Computed properties of BaTl2S2Se2 (Cccm)

This crystal was derived from BaIn2S2Se2 (Cccm; itself a constructed crystal) by replacing In by Tl.

How was it computed?
Our DFT code relaxed the cell in r2SCAN, with our DFT code's soft PAW datasets, plane waves to 500 eV, Gaussian smearing of 0.02 eV. That geometry also served for the hybrid HSE06 (our DFT code). A copy was also relaxed with PBEsol (our DFT code).

Computing times, on virtual CPUs of a shared AMD EPYC server
Method | k-points | One run
r2SCAN (our DFT code) | 4×4×2 | 67 s on 1 CPU
PBEsol (our DFT code) | 4×4×2 | 36 s on 1 CPU
rMGGAC (VASP) | 4×4×2 | not given
LAK (VASP) | 4×4×2 | not given
r2SCAN0 (VASP) | 3×3×1 | not given
HSE06 (our DFT code) | 3×3×1 | 53 s on 1 CPU
One run is the wall time to compute the 14-atom cell from scratch, at fixed geometry with those k-points, plus any analysis of its bands, orbitals and charges, which differs between methods.

Spin-orbit coupling is left out of the properties listed below, though the crystal holds Tl. The formation energy's elemental references include the S8 molecule.

Where are the atoms?
The crystal is orthorhombic, Cccm (No. 66), with a = 6.882 Å, b = 11.248 Å, c = 11.243 Å. Its sites are S 8l (0.289, 0.5809, 0); Se 8k (1/4, 1/4, 0.1787); Tl 8l (0.002, 0.7171, 0); Ba 4a (0, 0, 1/4).

What does the calculation predict?
Property | Method and value
Band gap (eV) | r2SCAN gives 1.49, HSE06 gives 2.07, PBEsol gives 1.12
Formation energy (eV/atom) | r2SCAN gives −0.919, PBEsol gives −0.753
Volume per atom (Å³) | r2SCAN gives 31.08, PBEsol gives 29.68
Mean static permittivity | r2SCAN gives 12.1
Bulk modulus (GPa) | PBEsol gives 29
Harmonic-mean electron mass (m_e) | r2SCAN gives 0.411, PBEsol gives 0.374

In r2SCAN the gap is indirect; the valence edge is mainly S p and Se p; the conduction edge is mainly Tl s, Se p and S p. r2SCAN0 typically makes a semiconductor's gap 0.7 eV too wide. The hybrid r2SCAN0 in the program VASP disagrees on the band gap, giving 2.97 eV.

What is known of its stability?
At 0 K, r2SCAN finds no imaginary vibration at the zone centre.